Relaxed point defects in SnAg2Te2S (Cc)

Each is one defect in a periodic cell, named by the atoms that it adds and removes. Nearby atoms may have rearranged, and its site needn't be the most stable one. Unless it was free, the lattice is the bulk crystal's, which may come from another functional.

Ag in place of one Sn atom (Ag17S8Sn7Te16, charge -2, atomic moments summing to 0.7 μB), loosely relaxed in r2SCAN:
48
Lattice="-6.1331 6.7368 6.9955 -6.1331 -6.7368 6.9955 8.9691 6.7368 7.1732" pbc="T T T"
Sn -1.182 -1.104 3.529
Ag -1.433 3.06 3.596
Te 1.299 3.388 4.409
S -2.408 0.909 4.558
Ag -6.052 -5.759 6.973
Ag -6.072 -1.304 7.005
Sn -2.337 1.036 7.12
Ag -2.201 5.603 7.129
Ag 1.244 3.683 7.157
Ag -6.286 3.793 7.221
Ag 5.377 5.518 7.224
Ag -2.492 -3.121 7.292
Te 0.305 1.16 7.864
Te -3.587 3.343 7.933
Te 3.928 3.305 7.954
S -3.601 -0.967 8.067
S 0.253 5.794 8.119
S 7.681 5.823 8.283
Ag -7.223 1.234 10.499
Sn -3.488 -1.091 10.638
Ag -3.332 7.95 10.611
Ag 4.142 8.004 10.633
Ag 0.426 1.207 10.651
Ag -3.652 3.021 10.691
Ag 3.925 2.99 10.698
Sn 0.337 5.643 10.693
Ag 0.151 9.73 10.768
Te -8.43 -1.134 11.337
Te -4.643 5.57 11.303
Te -0.837 -1.189 11.388
Te 2.995 5.564 11.382
Te -8.585 3.399 11.522
Te -0.991 3.412 11.54
S -4.756 0.909 11.571
S 2.786 0.961 11.597
Te 2.793 10.191 11.613
S -0.943 7.629 11.656
Ag -4.589 5.537 14.068
Sn -4.609 1.062 14.164
Sn -0.845 7.786 14.225
Ag -0.945 3.826 14.323
Te -1.942 1.238 14.832
Te -9.596 1.137 14.885
Te 1.814 7.913 14.901
Te -5.902 3.326 15.008
Te 1.587 3.236 15.067
S -2.182 5.844 15.125
Sn -2.138 5.785 17.724

Sn in place of one S atom (Ag16S7Sn9Te16, charge -2), loosely relaxed in r2SCAN:
48
Lattice="-6.1331 6.7368 6.9955 -6.1331 -6.7368 6.9955 8.9691 6.7368 7.1732" pbc="T T T"
Sn -1.077 -1.004 3.654
Ag -1.12 3.115 3.727
S -2.297 1.014 4.473
Te 1.458 3.411 4.573
Ag -2.174 5.573 6.956
Sn -6.096 -5.697 7.124
Sn -2.385 0.953 7.126
Ag -6.174 3.68 7.194
Ag 1.27 3.758 7.286
Ag 5.348 5.559 7.307
Sn -3.778 -1.42 7.697
Te 0.279 1.255 7.9
Te -3.498 3.389 7.89
S 0.178 5.895 7.955
Te 3.863 3.455 8.218
S 7.796 5.772 8.254
Sn -3.462 -1.045 10.493
Ag -7.017 1.217 10.457
Ag -3.625 2.969 10.622
Sn 0.289 5.719 10.573
Ag 0.266 1.152 10.671
Ag -3.338 7.922 10.693
Ag 4.255 7.947 10.693
Ag 0.11 9.772 10.802
Ag 3.765 2.971 10.946
Te -8.362 -1.114 11.194
Te -8.541 3.391 11.189
Te -4.568 5.512 11.369
Te 2.931 5.594 11.411
Te -0.859 -1.208 11.537
Te -0.99 3.448 11.528
S -4.714 0.92 11.62
S -0.941 7.653 11.64
Te 2.797 10.12 11.589
S 2.735 0.859 11.748
Ag -8.308 3.321 13.896
Sn -4.592 1.083 14.131
Ag 2.62 5.356 14.103
Ag -1.242 3.945 14.218
Ag -4.624 5.641 14.153
Sn -0.916 7.983 14.233
Te -9.591 1.1 14.878
Te -1.966 1.286 14.898
Te 1.804 7.844 14.861
Te -5.864 3.347 15.043
Te 1.391 3.179 15.128
S -2.214 5.996 15.223
Sn -2.07 5.666 17.75

Sn in place of one Te atom (Ag16S8Sn9Te15, charge -2), loosely relaxed in r2SCAN:
48
Lattice="-6.1331 6.7368 6.9955 -6.1331 -6.7368 6.9955 8.9691 6.7368 7.1732" pbc="T T T"
Sn -1.193 -1.086 3.672
Ag -1.359 2.906 3.688
Te 1.323 3.401 4.509
S -2.403 0.862 4.683
Ag -3.585 5.452 6.722
Ag 5.425 5.327 7.125
Ag -2.422 -3.102 7.175
Ag -5.822 -0.923 7.152
Sn -2.341 1.191 7.289
Ag 1.494 3.715 7.284
Te 0.376 1.176 7.719
Te 4.167 3.022 7.831
Te -6.427 1.702 8.039
S -3.395 -1 8.146
S 0.313 5.769 8.117
Sn -4.072 3.283 8.182
S 7.583 6.234 8.383
Ag 0.474 1.157 10.47
Ag 3.895 3.05 10.571
Sn 0.345 5.684 10.634
Ag -3.433 7.936 10.589
Sn -3.393 -1.142 10.68
Ag -7.096 1.12 10.676
Ag 4.215 7.873 10.689
Ag 0.205 9.648 10.822
Ag -3.645 2.989 10.872
Te -8.5 -1.212 11.232
Te -0.729 -1.21 11.34
Te -4.635 5.52 11.321
S 2.849 0.894 11.398
Te -8.589 3.339 11.447
Te -0.942 3.349 11.379
Te 2.958 5.519 11.529
S -1.004 7.577 11.499
Te 2.845 10.122 11.583
S -4.663 0.823 11.724
Sn 2.718 1.36 14.116
Ag -0.994 3.665 14.147
Ag -4.707 5.409 14.087
Sn -0.439 7.453 14.139
Ag 2.424 11.105 14.111
Sn -4.51 1 14.272
Te -9.721 1.211 14.818
Te -1.853 1.092 14.911
S -2.297 5.686 14.959
Te -5.936 3.204 15.052
Te 1.566 3.718 15.211
Sn -2.149 5.669 17.426

Sn in place of one Ag atom (Ag15S8Sn9Te16, charge +3), relaxed in r2SCAN:
48
Lattice="-6.1331 6.7368 6.9955 -6.1331 -6.7368 6.9955 8.9691 6.7368 7.1732" pbc="T T T"
Sn -1.161 -1.059 3.582
Ag -1.455 3.035 3.671
Te 1.37 3.401 4.203
S -2.457 0.927 4.526
Ag -6.001 -1.175 7.032
Sn -2.418 1.172 7.049
Sn 1.464 3.529 6.998
Ag 5.367 5.569 6.991
Sn -6.054 -5.655 7.13
Ag -2.504 -2.96 7.116
Ag -2.159 5.55 7.074
Ag -6.233 3.793 7.188
S 0.336 5.643 7.907
S -3.565 -0.874 8.029
Te 0.3 1.142 7.972
Te -3.603 3.43 8.029
Te 4.062 3.398 8.116
S 7.717 5.857 8.198
Ag -7.21 1.234 10.493
Ag -3.369 7.831 10.542
Sn -3.355 -0.907 10.573
Ag 4.094 8.026 10.585
Ag 0.43 1.259 10.827
Ag -3.629 3.032 10.756
Sn 0.274 5.573 10.797
Ag 0.152 9.587 10.796
Ag 3.816 3.086 10.906
Te -0.705 -1.256 11.221
Te -8.375 -1.134 11.295
Te -8.602 3.407 11.383
Te -4.662 5.551 11.362
Te 2.938 5.638 11.417
S -4.792 0.938 11.506
Te 2.75 10.168 11.618
S 2.826 0.934 11.738
Te -1.049 3.367 11.702
S -1.028 7.574 11.679
Sn -4.589 1.05 14.045
Ag -4.671 5.384 14.124
Sn -0.874 7.685 14.215
Ag -1.083 3.808 14.453
Te -9.51 1.204 14.795
Te -1.947 1.193 14.806
Te 1.757 7.973 14.905
Te -6.033 3.17 15.036
Te 1.615 3.366 15.111
S -2.269 5.862 15.233
Sn -2.059 5.682 17.803

Sn in place of one Ag atom (Ag15S8Sn9Te16, charge +1), loosely relaxed in r2SCAN:
48
Lattice="-6.1331 6.7368 6.9955 -6.1331 -6.7368 6.9955 8.9691 6.7368 7.1732" pbc="T T T"
Ag -1.294 3.024 3.636
Sn -1.106 -1.056 3.65
Te 1.368 3.496 4.417
S -2.359 0.925 4.601
Sn -5.78 -1.582 6.898
Ag -2.337 5.578 7.018
Sn -6.072 -5.785 7.111
Ag -2.546 -2.868 7.128
Ag -6.201 3.609 7.118
Sn -2.135 1.212 7.191
Ag 1.346 3.811 7.161
Ag 5.39 5.581 7.284
Te 0.519 1.237 7.821
Te 4.005 3.331 8.045
Te -3.584 3.373 8.027
S 0.107 5.813 8.042
S 7.789 5.705 8.247
S -3.289 -0.735 8.268
Ag -7.159 1.215 10.487
Ag -3.439 8.006 10.532
Ag 0.415 1.171 10.574
Sn 0.134 5.678 10.596
Ag 4.245 7.96 10.718
Sn -3.346 -0.981 10.799
Ag -3.707 3.006 10.783
Ag 3.855 2.953 10.798
Ag 0.084 9.744 10.765
Te -8.365 -1.178 11.25
Te 2.817 5.559 11.203
Te -4.579 5.591 11.304
Te -8.572 3.407 11.397
Te -0.706 -1.173 11.514
Te -1.012 3.352 11.477
Te 2.758 10.121 11.545
S -4.778 0.921 11.646
S -1.044 7.663 11.621
S 2.787 0.877 11.718
Ag -1.409 3.818 14.136
Ag -4.638 5.463 14.069
Sn -4.714 1.07 14.206
Sn -0.894 7.775 14.18
Te -9.56 1.294 14.761
Te 1.811 7.687 14.844
Te -2.073 1.213 14.908
Te 1.294 3.098 15.013
Te -6.048 3.325 15.02
S -2.236 5.887 15.191
Sn -2.055 5.655 17.753
